Relaxed point defects in ZrSnO4 (Cmmm)

Each is one defect in a periodic cell, named by the atoms that it adds and removes. Nearby atoms may have rearranged, and its site needn't be the most stable one. Unless it was free, the lattice is the bulk crystal's, which may come from another functional.

Te in place of one Sn atom (O48Sn11TeZr12, charge +2), loosely relaxed in r2SCAN:
72
Lattice="6.7987 -6.8655 0 6.7987 6.8655 0 6.7987 0 9.6543" pbc="T T T"
O 6.803 -4.765 0.004
Zr 10.198 -3.379 0.006
O 6.795 -2.102 0.004
O 10.198 -1.31 0
O 10.198 1.308 0
O 6.795 2.101 0.004
Zr 10.198 3.377 0.005
O 6.803 4.763 0.004
O 3.4 -1.269 0.131
O 3.4 1.268 0.13
O 4.732 -3.442 1.607
Sn 6.799 -3.434 1.608
O 8.866 -3.425 1.609
O 1.468 -0.001 1.608
Te 3.399 -0.001 1.608
O 5.331 -0.001 1.607
O 8.106 -0.001 1.607
Sn 10.198 -0.001 1.608
O 12.29 -0.001 1.608
O 4.732 3.441 1.608
Sn 6.799 3.432 1.608
O 8.866 3.423 1.608
O 10.199 -5.599 3.086
O 10.199 5.597 3.086
Zr 10.198 -3.378 3.21
O 6.795 -2.102 3.211
O 13.601 -2.102 3.211
O 10.198 -1.311 3.215
Zr 6.822 -0.001 3.242
Zr 13.574 -0.001 3.241
O 10.199 1.309 3.215
O 6.795 2.101 3.211
O 13.601 2.101 3.212
Zr 10.198 3.378 3.211
O 8.87 -3.459 4.811
O 11.527 -3.459 4.81
Sn 6.799 -3.433 4.824
O 5.44 -0.001 4.814
O 8.13 0 4.82
Sn 10.199 0 4.836
O 12.268 0 4.821
O 14.956 -0.001 4.813
Sn 16.997 -0.001 4.843
Sn 6.799 3.432 4.824
O 8.87 3.457 4.811
O 11.527 3.457 4.81
O 10.198 -5.543 6.434
Zr 10.199 -3.433 6.436
O 6.799 -2.107 6.435
O 13.597 -2.106 6.435
O 10.198 -1.322 6.436
Zr 6.799 -0.001 6.435
Zr 13.599 -0.001 6.436
O 10.198 1.321 6.435
O 6.799 2.105 6.435
O 13.598 2.105 6.435
Zr 10.199 3.432 6.435
O 10.198 5.542 6.435
Sn 13.598 -3.434 8.046
Sn 10.198 -0.001 8.03
Sn 16.997 -0.001 8.032
Sn 13.597 3.432 8.046
O 15.668 -3.46 8.059
O 11.527 -3.408 8.059
O 8.158 0 8.056
O 12.239 0 8.056
O 14.928 -0.001 8.05
O 19.066 -0.001 8.051
O 11.526 3.407 8.059
O 15.668 3.458 8.059
Zr 13.621 -0.001 9.627
Zr 20.374 -0.001 9.628

Te in place of one Sn atom (O96Sn23TeZr24), relaxed in r2SCAN:
144
Lattice="-13.5973 0 0 -6.7987 -6.8655 9.6543 -6.7987 6.8655 9.6543" pbc="T T T"
O -12.316 0.004 1.61
Te -10.198 -0.002 1.612
O -8.08 0.005 1.61
O -5.444 0 1.609
Sn -3.399 0 1.609
O -1.355 0 1.609
O -13.597 -2.108 3.221
O -6.799 -2.107 3.221
O -3.4 -1.324 3.225
Zr -13.618 0.001 3.23
Zr -6.778 0.001 3.23
O -3.399 1.324 3.225
O -13.598 2.108 3.221
O -6.798 2.109 3.221
O -10.198 -1.34 3.322
O -10.198 1.334 3.306
O -15.659 -3.429 4.824
Sn -13.596 -3.434 4.828
Sn -6.8 -3.434 4.828
O -4.737 -3.429 4.824
Sn -16.997 0 4.83
O -14.942 0 4.839
O -12.271 0.002 4.837
O -8.125 0.002 4.837
O -5.454 0 4.84
O -15.659 3.429 4.824
O -4.737 3.429 4.824
Sn -10.198 0 4.889
Zr -16.997 -3.426 6.432
Zr -10.198 -3.439 6.441
O -13.594 -2.109 6.436
O -6.802 -2.109 6.436
O -16.997 -1.323 6.44
Zr -13.596 0 6.443
Zr -6.8 0 6.443
O -16.997 1.322 6.439
O -13.594 2.109 6.436
O -6.803 2.109 6.436
Zr -16.997 3.427 6.431
Zr -10.198 3.439 6.44
O -10.198 -1.328 6.473
O -10.198 1.329 6.472
O -18.333 -3.421 8.04
O -15.66 -3.422 8.04
Sn -13.598 -3.431 8.045
O -11.536 -3.436 8.048
O -8.86 -3.436 8.049
Sn -6.798 -3.431 8.045
O -19.057 0 8.05
Sn -16.997 0 8.046
O -14.937 0 8.049
O -18.334 3.418 8.038
O -15.66 3.418 8.038
Sn -13.598 3.431 8.044
O -11.535 3.436 8.048
O -8.861 3.436 8.048
Sn -6.798 3.431 8.044
O -12.263 0 8.055
Sn -10.198 0 8.069
O -8.133 0.001 8.054
O -16.997 5.524 9.548
O -16.997 -5.53 9.564
O -10.198 -5.542 9.648
Zr -16.997 -3.422 9.648
Zr -16.997 3.424 9.647
O -10.198 5.542 9.648
O -13.597 -4.757 9.651
O -6.799 -4.757 9.651
Zr -10.198 -3.439 9.655
O -20.389 -2.11 9.658
O -13.604 -2.11 9.658
O -16.997 -1.323 9.656
O -10.198 -1.326 9.664
Zr -20.392 0 9.657
Zr -13.601 0 9.657
O -16.997 1.321 9.656
O -10.198 1.327 9.664
O -20.39 2.111 9.658
O -13.604 2.111 9.658
Zr -10.198 3.439 9.656
O -13.598 4.758 9.651
O -6.798 4.758 9.651
O -18.329 -3.461 11.263
O -15.665 -3.461 11.264
Sn -20.395 -3.437 11.263
Sn -13.599 -3.437 11.263
O -11.535 -3.438 11.263
O -8.861 -3.438 11.263
O -19.055 0 11.264
Sn -16.997 0 11.262
O -14.938 0 11.263
O -12.263 0 11.263
Sn -10.198 0 11.263
O -8.133 0 11.263
Sn -20.395 3.438 11.263
Sn -13.599 3.438 11.263
O -11.535 3.438 11.263
O -8.861 3.438 11.263
O -18.329 3.463 11.263
O -15.665 3.463 11.264
Zr -16.997 -3.42 12.878
Zr -10.198 -3.439 12.871
O -20.389 -2.11 12.869
O -13.604 -2.11 12.869
O -16.997 -1.323 12.87
O -10.198 -1.326 12.862
Zr -20.393 0 12.87
Zr -13.601 0 12.87
O -16.997 1.322 12.87
O -10.198 1.327 12.863
O -20.39 2.111 12.868
O -13.604 2.111 12.868
Zr -16.997 3.422 12.878
Zr -10.198 3.439 12.871
Sn -20.395 -3.431 14.482
O -18.333 -3.422 14.486
O -15.66 -3.423 14.486
Sn -13.598 -3.431 14.482
O -21.73 0.001 14.472
O -19.057 0 14.477
Sn -16.997 0 14.481
O -14.937 0 14.477
O -12.263 0.001 14.472
Sn -10.198 0 14.457
O -18.334 3.419 14.488
O -15.66 3.419 14.488
O -20.398 -2.109 16.09
O -13.595 -2.109 16.09
O -23.796 -1.328 16.053
O -16.997 -1.323 16.087
Zr -20.397 0 16.084
Zr -13.596 0 16.084
O -23.795 1.329 16.055
O -16.997 1.322 16.088
O -20.4 2.109 16.091
O -13.594 2.109 16.09
Sn -23.795 0 17.639
O -25.868 0.002 17.689
O -21.723 0.002 17.689
O -19.051 0.001 17.688
Sn -16.997 0 17.697
O -14.942 0 17.688
Zr -20.377 0.001 19.297
Zr -13.616 0.001 19.297

Te in place of one Sn atom (O96Sn23TeZr24, charge +1, atomic moments summing to 0.9 μB), relaxed in r2SCAN:
144
Lattice="-13.5973 0 0 -6.7987 -6.8655 9.6543 -6.7987 6.8655 9.6543" pbc="T T T"
O -12.23 -0.001 1.609
Te -10.195 0 1.61
O -8.168 -0.001 1.609
O -5.474 0 1.609
Sn -3.399 0 1.609
O -1.325 0 1.609
O -13.59 -2.103 3.215
O -6.804 -2.102 3.215
O -10.196 -1.303 3.201
O -3.4 -1.321 3.218
Zr -13.617 0 3.237
Zr -6.776 0 3.238
O -10.195 1.304 3.206
O -3.399 1.321 3.218
O -13.591 2.102 3.216
O -6.805 2.101 3.215
O -15.659 -3.43 4.827
Sn -13.595 -3.43 4.826
O -11.529 -3.42 4.819
O -8.866 -3.42 4.82
Sn -6.799 -3.43 4.826
O -4.736 -3.43 4.826
O -14.93 0 4.83
O -12.252 -0.001 4.823
O -8.141 -0.001 4.823
O -5.465 0 4.83
Sn -3.398 0 4.824
O -15.659 3.43 4.827
Sn -13.595 3.429 4.826
O -11.529 3.42 4.82
O -8.866 3.421 4.82
Sn -6.799 3.429 4.826
O -4.736 3.43 4.827
Sn -10.197 0 4.865
Zr -16.996 -3.431 6.432
Zr -10.197 -3.435 6.44
O -13.596 -2.109 6.438
O -6.798 -2.109 6.439
O -16.996 -1.324 6.433
O -10.197 -1.324 6.449
Zr -13.59 0 6.446
Zr -6.805 0 6.446
O -16.996 1.324 6.433
O -10.197 1.324 6.45
O -13.597 2.108 6.438
O -6.798 2.108 6.438
Zr -16.996 3.431 6.432
Zr -10.197 3.434 6.44
Sn -13.598 -3.437 8.046
O -11.534 -3.436 8.045
O -8.86 -3.436 8.045
Sn -6.797 -3.436 8.046
O -19.056 0 8.045
Sn -16.996 0 8.033
O -14.935 0 8.044
Sn -13.598 3.436 8.046
O -11.534 3.435 8.045
O -8.86 3.435 8.046
Sn -6.797 3.436 8.046
O -18.327 -3.445 8.052
O -15.664 -3.445 8.052
O -12.261 0 8.052
Sn -10.197 0 8.06
O -8.134 0 8.052
O -18.327 3.446 8.053
O -15.664 3.445 8.053
O -16.993 -5.562 9.667
O -10.198 -5.545 9.654
O -20.389 -4.764 9.656
O -13.603 -4.764 9.657
Zr -16.996 -3.396 9.654
Zr -10.197 -3.434 9.656
O -20.386 -2.112 9.655
O -13.605 -2.112 9.655
O -16.996 -1.32 9.652
O -10.197 -1.325 9.659
Zr -20.393 0 9.658
Zr -13.599 0 9.658
O -16.996 1.32 9.652
O -10.197 1.324 9.659
O -20.386 2.112 9.655
O -13.606 2.112 9.655
Zr -16.996 3.395 9.654
Zr -10.197 3.433 9.656
O -20.389 4.763 9.656
O -13.603 4.763 9.657
O -10.198 5.544 9.654
O -16.994 5.563 9.672
Sn -20.396 -3.437 11.263
O -18.327 -3.444 11.263
O -15.665 -3.443 11.263
Sn -13.596 -3.436 11.263
O -11.535 -3.437 11.263
O -8.86 -3.438 11.263
O -19.05 0 11.263
Sn -16.996 0 11.263
O -14.942 0 11.263
O -12.264 0 11.263
Sn -10.197 0 11.263
O -8.131 0 11.263
Sn -20.396 3.435 11.263
O -18.327 3.442 11.263
O -15.665 3.442 11.263
Sn -13.596 3.435 11.263
O -11.535 3.437 11.263
O -8.86 3.437 11.263
Zr -16.996 -3.395 12.873
Zr -10.197 -3.434 12.87
O -20.386 -2.112 12.871
O -13.606 -2.112 12.871
O -16.996 -1.32 12.874
O -10.197 -1.325 12.867
Zr -20.393 0 12.868
Zr -13.599 0 12.869
O -16.996 1.32 12.875
O -10.197 1.324 12.868
O -20.386 2.112 12.871
O -13.606 2.112 12.871
Zr -16.996 3.395 12.872
Zr -10.197 3.433 12.87
O -21.731 0 14.475
O -19.056 0 14.482
Sn -16.996 0 14.494
O -14.935 0 14.482
O -12.261 0 14.475
Sn -10.197 0 14.467
O -20.395 -2.109 16.088
O -13.596 -2.109 16.088
O -23.795 -1.324 16.078
O -16.996 -1.324 16.093
Zr -20.402 0 16.08
Zr -13.59 0 16.081
O -23.794 1.324 16.078
O -16.996 1.324 16.093
O -20.395 2.108 16.088
O -13.597 2.108 16.088
O -25.85 -0.001 17.704
Sn -23.794 0 17.662
O -21.739 -0.001 17.704
O -19.062 0 17.697
Sn -16.996 0 17.703
O -14.93 0 17.696
Zr -20.374 0 19.289
Zr -13.616 -0.001 19.29
